Relaxed structures: F-43m ZnTe(110) on I-42d AgAlSe2(101)

3 cells of ZnTe(110) on 2 of AgAlSe2(101), with [001] along [010]; the film is strained by −1.8% and −3.9% in the plane and +2.0% along its normal. The learned potential PET-MAD placed the film on the substrate, for up to three pairs of terminations. DFT then relaxed up to 6 Å on each side of the interface, with the rest of the substrate held and the rest of the film rigid, and the same atoms of each slab alone.

The interface (16 Ag, 16 Al, 32 Se, 27 Te and 27 Zn atoms), relaxed in r2SCAN+rVV10:
118
Lattice="5.9761 0 0 0 12.4091 0 0 0 53.76" pbc="T T F"
Se 3.868 2.917 7.297
Se 0.88 9.122 7.297
Ag 5.735 1.438 7.893
Ag 2.747 7.642 7.893
Ag 5.642 4.197 8.67
Ag 2.654 10.402 8.67
Se 1.631 0.427 9.158
Se 4.619 6.631 9.158
Al 3.069 2.38 9.441
Al 0.081 8.584 9.441
Se 1.736 4.245 10.22
Se 4.724 10.45 10.22
Al 2.989 6.187 10.865
Al 0.001 12.392 10.865
Se 4.474 1.778 11.32
Se 1.486 7.982 11.32
Ag 0 3.775 12.165
Ag 2.988 9.979 12.165
Se 4.264 5.686 12.82
Se 1.276 11.89 12.82
Ag 2.988 1.392 13.475
Ag 0 7.597 13.475
Se 1.494 3.408 14.32
Se 4.482 9.613 14.32
Al 2.988 5.214 14.784
Al 0 11.418 14.784
Se 4.7 0.92 15.439
Se 1.712 7.125 15.439
Al 0 2.831 16.093
Al 2.988 9.036 16.093
Se 4.482 4.637 16.557
Se 1.494 10.842 16.557
Ag 2.988 0.448 17.403
Ag 0 6.653 17.403
Se 1.276 2.359 18.058
Se 4.264 8.564 18.058
Ag 2.988 4.27 18.712
Ag 0 10.475 18.712
Se 4.482 0.082 19.558
Se 1.494 6.286 19.558
Al 0 1.887 20.022
Al 2.988 8.092 20.022
Se 4.7 3.798 20.676
Se 1.712 10.003 20.676
Al 0 5.709 21.331
Al 2.988 11.914 21.331
Se 1.494 1.311 21.795
Se 4.482 7.515 21.795
Ag 5.733 9.713 22.402
Ag 3.157 3.169 22.744
Se 1.608 5.283 23.035
Se 4.074 11.53 23.462
Ag 2.59 7.627 23.922
Ag 0.445 0.49 24.157
Se 5.038 2.752 24.566
Se 0.866 9.482 24.809
Al 0.388 4.725 24.97
Se 4.741 6.382 25.289
Al 2.739 10.903 25.395
Se 2.238 0.728 26.347
Al 5.467 8.244 26.446
Al 3.687 2.668 26.481
Se 2.225 4.573 26.564
Se 3.426 9.339 27.027
Te 5.436 2.88 28.602
Te 5.855 11.226 28.605
Zn 1.268 0.906 28.68
Zn 1.18 4.889 28.703
Te 0.179 7.283 28.811
Zn 1.722 9.452 28.916
Te 2.8 0.887 30.838
Te 2.798 5.058 30.81
Zn 4.417 7.13 30.831
Zn 4.577 11.333 30.842
Zn 4.303 2.958 30.967
Te 3.021 9.267 31.093
Zn 1.452 0.934 33.077
Te 5.851 3.003 33.066
Zn 1.454 5.072 33.07
Te 5.837 7.106 33.065
Zn 1.389 9.198 33.124
Te 5.866 11.302 33.117
Te 2.865 0.932 35.278
Zn 4.423 3 35.278
Te 2.865 5.069 35.278
Zn 4.423 7.136 35.278
Te 2.865 9.205 35.278
Zn 4.423 11.272 35.278
Zn 1.435 0.932 37.473
Te 5.853 3.001 37.473
Zn 1.435 5.068 37.473
Te 5.853 7.137 37.473
Zn 1.435 9.204 37.473
Te 5.853 11.273 37.473
Te 2.865 0.932 39.668
Zn 4.423 3 39.668
Te 2.865 5.069 39.668
Zn 4.423 7.136 39.668
Te 2.865 9.205 39.668
Zn 4.423 11.272 39.668
Zn 1.415 0.935 41.823
Zn 1.415 5.072 41.823
Zn 1.415 9.208 41.823
Te 5.825 3.005 41.89
Te 5.825 7.141 41.89
Te 5.825 11.277 41.89
Te 2.867 0.941 44.003
Te 2.867 5.078 44.003
Te 2.867 9.214 44.003
Zn 4.447 3.01 44.158
Zn 4.447 7.146 44.158
Zn 4.447 11.282 44.158
Zn 0.946 0.942 45.699
Zn 0.946 5.078 45.699
Zn 0.946 9.215 45.699
Te 5.661 3.011 46.479
Te 5.661 7.147 46.479
Te 5.661 11.283 46.479

The strained slab of F-43m ZnTe(110) alone (27 Te and 27 Zn atoms), relaxed in r2SCAN+rVV10:
54
Lattice="5.9761 0 0 0 12.4091 0 0 0 32" pbc="T T F"
Te 5.663 3.01 6.996
Te 5.662 7.146 6.995
Te 5.663 11.282 6.998
Zn 0.946 0.941 7.774
Zn 0.947 5.078 7.774
Zn 0.946 9.214 7.774
Zn 4.447 3.008 9.316
Zn 4.447 7.145 9.316
Zn 4.447 11.281 9.317
Te 2.866 0.94 9.47
Te 2.866 5.077 9.47
Te 2.867 9.213 9.47
Zn 1.414 0.934 11.648
Te 5.824 3.004 11.585
Zn 1.414 5.071 11.648
Te 5.824 7.139 11.585
Zn 1.414 9.207 11.648
Te 5.824 11.276 11.586
Te 2.863 0.931 13.804
Zn 4.42 2.999 13.804
Te 2.863 5.068 13.804
Zn 4.42 7.135 13.804
Te 2.863 9.204 13.804
Zn 4.42 11.271 13.804
Zn 1.432 0.93 15.999
Te 5.851 2.999 15.999
Zn 1.432 5.067 15.999
Te 5.851 7.136 15.999
Zn 1.432 9.203 15.999
Te 5.851 11.272 15.999
Te 2.863 0.931 18.194
Zn 4.42 2.999 18.194
Te 2.863 5.068 18.194
Zn 4.42 7.135 18.194
Te 2.863 9.204 18.194
Zn 4.42 11.271 18.194
Zn 1.413 0.934 20.349
Zn 1.413 5.071 20.349
Zn 1.413 9.207 20.349
Te 5.822 3.004 20.416
Te 5.822 7.14 20.416
Te 5.822 11.276 20.416
Te 2.865 0.94 22.529
Te 2.865 5.077 22.529
Te 2.865 9.213 22.529
Zn 4.445 3.008 22.684
Zn 4.445 7.145 22.684
Zn 4.445 11.281 22.684
Zn 0.944 0.941 24.225
Zn 0.944 5.077 24.225
Zn 0.944 9.213 24.225
Te 5.659 3.01 25.005
Te 5.659 7.146 25.005
Te 5.659 11.282 25.005
